Relaxed crystal structures

Fe4AlSb2 (I4/mcm), relaxed in r2SCAN:
{"group": "I4/mcm", "cell": {"a": 9.656, "c": 4.716}, "sites": [["Fe", "16k", 0.0914, 0.211, 0], ["Al", "4a", 0, 0, 0.25], ["Sb", "8h", 0.142, 0.642, 0]]}

Fe6AlTe3 (Cmcm), relaxed in r2SCAN:
{"group": "Cmcm", "cell": {"a": 8.886, "b": 21.4, "c": 4.115}, "sites": [["Fe", "4c", 0, 0.0349, 0.25], ["Fe", "4c", 0, 0.7718, 0.25], ["Fe", "8g", 0.1724, 0.8544, 0.25], ["Fe", "8g", 0.2473, 0.2147, 0.25], ["Al", "4c", 0, 0.1554, 0.25], ["Te", "4c", 0, 0.3045, 0.25], ["Te", "8g", 0.2272, 0.5767, 0.25]]}

Mn4AlSb4 (I4/m), relaxed in r2SCAN:
{"group": "I4/m", "cell": {"a": 9.89, "c": 3.99}, "sites": [["Al", "2a", 0, 0, 0], ["Mn", "8h", 0.3234, 0.3976, 0], ["Sb", "8h", 0.0707, 0.2788, 0]]}

Mn4AlSn2Sb2 (P2/m), relaxed in r2SCAN:
{"group": "P2/m", "cell": {"a": 8.951, "b": 3.96, "c": 10.416, "beta": 91.36}, "sites": [["Mn", "2m", 0.3193, 0, 0.591], ["Mn", "2m", 0.3745, 0, 0.3211], ["Mn", "2n", 0.136, 0.5, 0.1798], ["Mn", "2n", 0.1755, 0.5, 0.9137], ["Al", "1a", 0, 0, 0], ["Al", "1h", 0.5, 0.5, 0.5], ["Sn", "2m", 0.3278, 0, 0.0553], ["Sn", "2n", 0.4273, 0.5, 0.7695], ["Sb", "2m", 0.0747, 0, 0.7439], ["Sb", "2n", 0.1956, 0.5, 0.4382]]}

Mn4AlBi4 (I4/m), relaxed in r2SCAN:
{"group": "I4/m", "cell": {"a": 10.184, "c": 4.071}, "sites": [["Al", "2a", 0, 0, 0], ["Mn", "8h", 0.3309, 0.4014, 0], ["Bi", "8h", 0.0721, 0.2842, 0]]}

Mn4AlSnBi3 (Cm), relaxed in r2SCAN:
{"group": "Im", "cell": {"a": 9.604, "b": 4.036, "c": 10.552, "beta": 90.01}, "sites": [["Al", "2a", 0, 0, 0], ["Mn", "2a", 0.3214, 0, 0.4032], ["Mn", "2a", 0.612, 0, 0.3281], ["Mn", "2a", 0.6698, 0, 0.5899], ["Mn", "2a", 0.3922, 0, 0.6673], ["Sn", "2a", 0.0755, 0, 0.2628], ["Bi", "2a", 0.6981, 0, 0.0636], ["Bi", "2a", 0.9251, 0, 0.7267], ["Bi", "2a", 0.3036, 0, 0.9306]]}

Mn7Al2Bi6 (C2/m), relaxed in r2SCAN:
{"group": "I2/m", "cell": {"a": 14.774, "b": 4.158, "c": 12.202, "beta": 118.36}, "sites": [["Mn", "2a", 0, 0, 0], ["Mn", "4i", 0.202, 0, 0.0532], ["Mn", "4i", 0.9804, 0, 0.2135], ["Mn", "4i", 0.2246, 0, 0.8392], ["Al", "4i", 0.606, 0, 0.4262], ["Bi", "4i", 0.6283, 0, 0.689], ["Bi", "4i", 0.8334, 0, 0.534], ["Bi", "4i", 0.4169, 0, 0.8308]]}

AlCr4Te4 (I4/m), relaxed in r2SCAN:
{"group": "I4/m", "cell": {"a": 10.072, "c": 4.037}, "sites": [["Al", "2a", 0, 0, 0], ["Cr", "8h", 0.3269, 0.3913, 0], ["Te", "8h", 0.0683, 0.2748, 0]]}

Mn4AlBi2Sb2 (P42/m), relaxed in r2SCAN:
{"group": "P4_2/m", "cell": {"a": 10.056, "c": 4.025}, "sites": [["Al", "2c", 0, 0.5, 0], ["Mn", "4j", 0.3361, 0.904, 0], ["Mn", "4j", 0.602, 0.8176, 0], ["Bi", "4j", 0.0736, 0.7876, 0], ["Sb", "4j", 0.7265, 0.5723, 0]]}
